Relaxed structures: Fm-3m Au(111) on C2/m MnPS3(001)

13 cells of Au(111) on 3 of MnPS3(001), with [13-4] along [010]; the film is strained by −0.4% and −0.4% in the plane and +0.6% along its normal. The learned potential PET-MAD placed the film on the substrate, for up to three pairs of terminations. DFT then relaxed up to 6 Å on each side of the interface, with the rest of the substrate held and the rest of the film rigid, and the same atoms of each slab alone.

The interface (Au65Mn18P18S54), relaxed in r2SCAN+rVV10:
155
Lattice="0 10.4383 0 -9.0411 5.2192 0 0 0 43.2" pbc="T T F"
S -2.995 3.523 7.167
S -5.934 5.219 7.175
S -9.023 6.915 7.167
S -2.995 6.915 7.167
S -6.009 8.742 7.167
S -8.947 10.438 7.175
S -2.92 10.438 7.175
S -6.009 12.134 7.167
S -9.023 13.962 7.167
P -3.972 5.219 7.687
P -6.986 10.438 7.687
P -0.959 10.438 7.687
Mn -0.961 3.475 8.784
Mn -6.989 6.963 8.784
Mn -0.961 6.963 8.784
Mn -3.975 8.694 8.784
Mn -3.975 12.182 8.784
Mn -6.989 13.913 8.784
P -3.978 5.219 9.881
P -6.992 10.438 9.881
P -0.964 10.438 9.881
S -1.941 1.696 10.401
S -4.955 3.523 10.401
S -8.044 5.219 10.393
S -2.017 5.219 10.393
S -4.955 6.915 10.401
S -7.968 8.742 10.401
S -1.941 8.742 10.401
S -5.03 10.438 10.393
S -7.968 12.134 10.401
S -1.008 3.523 13.664
S -3.946 5.219 13.672
S -7.035 6.915 13.664
S -1.008 6.915 13.664
S -4.022 8.742 13.664
S -6.96 10.438 13.672
S -0.932 10.438 13.672
S -4.022 12.134 13.664
S -7.035 13.962 13.664
P -8.012 5.219 14.184
P -1.985 5.219 14.184
P -4.998 10.438 14.184
Mn -1.988 1.744 15.281
Mn -5.001 3.475 15.281
Mn -5.001 6.963 15.281
Mn -8.015 8.694 15.281
Mn -1.988 8.694 15.281
Mn -8.015 12.182 15.281
P -8.018 5.219 16.378
P -1.99 5.219 16.378
P -5.004 10.438 16.378
S -2.967 3.523 16.898
S -6.057 5.219 16.89
S -0.029 5.219 16.89
S -8.995 6.915 16.898
S -2.967 6.915 16.898
S -5.981 8.742 16.898
S -3.043 10.438 16.89
S -5.981 12.134 16.898
S -8.995 13.962 16.898
S -2.032 1.699 20.143
S -5.044 3.519 20.141
S -7.993 5.219 20.15
S -5.046 6.922 20.14
S -8.061 8.739 20.141
S -2.033 8.735 20.143
S -8.06 12.138 20.14
S -1.965 5.219 20.153
S -4.978 10.438 20.157
P -6.025 5.22 20.66
P -9.039 10.439 20.667
P -3.01 10.436 20.665
Mn -0.002 1.743 21.752
Mn -3.014 3.478 21.753
Mn -3.018 6.96 21.754
Mn -6.032 8.696 21.753
Mn 0.001 8.692 21.75
Mn -6.029 12.184 21.752
P -6.029 5.221 22.855
P -0.001 5.22 22.867
P -3.009 10.437 22.862
S -0.986 3.513 23.369
S -4.063 5.226 23.372
S -7.017 6.923 23.365
S -0.991 6.924 23.372
S -4 8.74 23.382
S -7.07 10.442 23.367
S -1.043 10.426 23.378
S -3.988 12.142 23.379
S -7.009 13.953 23.366
Au -0.538 2.193 26.435
Au -5.412 3.39 26.443
Au -2.623 4.195 26.438
Au -7.494 5.403 26.447
Au -4.705 6.195 26.428
Au -1.92 7.003 26.41
Au -6.795 8.203 26.43
Au -4.018 9.006 26.389
Au -1.231 9.822 26.399
Au -6.108 11.018 26.421
Au -3.329 11.83 26.412
Au -8.185 13.032 26.436
Au -8.88 10.217 26.461
Au -1.685 0.979 28.82
Au -3.761 2.986 28.832
Au -0.981 3.79 28.842
Au -5.844 4.998 28.838
Au -3.057 5.805 28.829
Au -0.283 6.608 28.838
Au -7.938 7.005 28.838
Au -5.145 7.806 28.822
Au -2.373 8.614 28.808
Au -7.232 9.809 28.838
Au -4.456 10.61 28.813
Au -6.543 12.62 28.836
Au -8.639 14.635 28.832
Au -2.067 2.572 31.193
Au -4.154 4.579 31.193
Au -1.372 5.382 31.193
Au -9.022 5.784 31.193
Au -6.24 6.587 31.193
Au -3.458 7.389 31.193
Au -0.676 8.193 31.193
Au -8.327 8.594 31.193
Au -5.545 9.397 31.193
Au -2.763 10.2 31.193
Au -7.631 11.404 31.193
Au -4.849 12.207 31.193
Au -6.936 14.215 31.193
Au -0.445 2.168 33.58
Au -5.313 3.372 33.58
Au -2.531 4.175 33.58
Au -7.399 5.379 33.58
Au -4.617 6.182 33.58
Au -1.835 6.985 33.58
Au -6.704 8.19 33.58
Au -3.922 8.993 33.58
Au -1.14 9.796 33.58
Au -8.79 10.197 33.58
Au -6.008 11 33.58
Au -3.227 11.803 33.58
Au -8.095 13.007 33.58
Au -1.605 0.966 36.025
Au -3.691 2.974 36.025
Au -0.909 3.777 36.025
Au -5.778 4.981 36.025
Au -2.996 5.784 36.025
Au -0.214 6.587 36.025
Au -7.864 6.988 36.025
Au -5.082 7.791 36.025
Au -2.3 8.594 36.025
Au -7.168 9.799 36.025
Au -4.387 10.602 36.025
Au -6.473 12.609 36.025
Au -8.559 14.616 36.025

The strained slab of Fm-3m Au(111) alone (Au65), relaxed in r2SCAN+rVV10:
65
Lattice="0 10.4383 0 -9.0411 5.2192 0 0 0 23.04" pbc="T T F"
Au -0.582 2.183 6.749
Au -5.45 3.388 6.75
Au -2.668 4.191 6.749
Au -7.536 5.395 6.75
Au -4.754 6.198 6.75
Au -1.972 7.001 6.75
Au -6.841 8.205 6.75
Au -4.059 9.008 6.749
Au -1.277 9.811 6.75
Au -8.927 10.213 6.749
Au -6.145 11.015 6.75
Au -3.364 11.819 6.749
Au -8.232 13.023 6.75
Au -3.811 2.99 9.163
Au -1.029 3.793 9.163
Au -5.897 4.998 9.163
Au -3.116 5.801 9.163
Au -0.334 6.604 9.163
Au -7.984 7.005 9.163
Au -5.202 7.808 9.163
Au -2.42 8.611 9.163
Au -7.288 9.816 9.163
Au -4.506 10.618 9.163
Au -1.724 11.421 9.163
Au -6.593 12.626 9.163
Au -8.679 14.633 9.163
Au -0.063 0.572 11.526
Au -2.149 2.58 11.526
Au -4.236 4.587 11.526
Au -1.454 5.39 11.526
Au -6.322 6.595 11.526
Au -3.54 7.397 11.526
Au -0.758 8.2 11.526
Au -8.408 8.602 11.526
Au -5.627 9.405 11.526
Au -2.845 10.208 11.526
Au -7.713 11.412 11.526
Au -4.931 12.215 11.526
Au -7.018 14.223 11.526
Au -0.526 2.175 13.913
Au -5.395 3.38 13.913
Au -2.613 4.183 13.913
Au -7.481 5.387 13.913
Au -4.699 6.19 13.913
Au -1.917 6.993 13.913
Au -6.786 8.198 13.913
Au -4.004 9.001 13.913
Au -1.222 9.803 13.913
Au -8.872 10.205 13.913
Au -6.09 11.008 13.913
Au -3.308 11.811 13.913
Au -8.177 13.015 13.913
Au -1.687 0.974 16.359
Au -3.773 2.982 16.359
Au -0.991 3.784 16.359
Au -5.859 4.989 16.359
Au -3.077 5.792 16.359
Au -0.296 6.595 16.359
Au -7.946 6.996 16.359
Au -5.164 7.799 16.359
Au -2.382 8.602 16.359
Au -7.25 9.807 16.359
Au -4.468 10.61 16.359
Au -6.555 12.617 16.359
Au -8.641 14.624 16.359
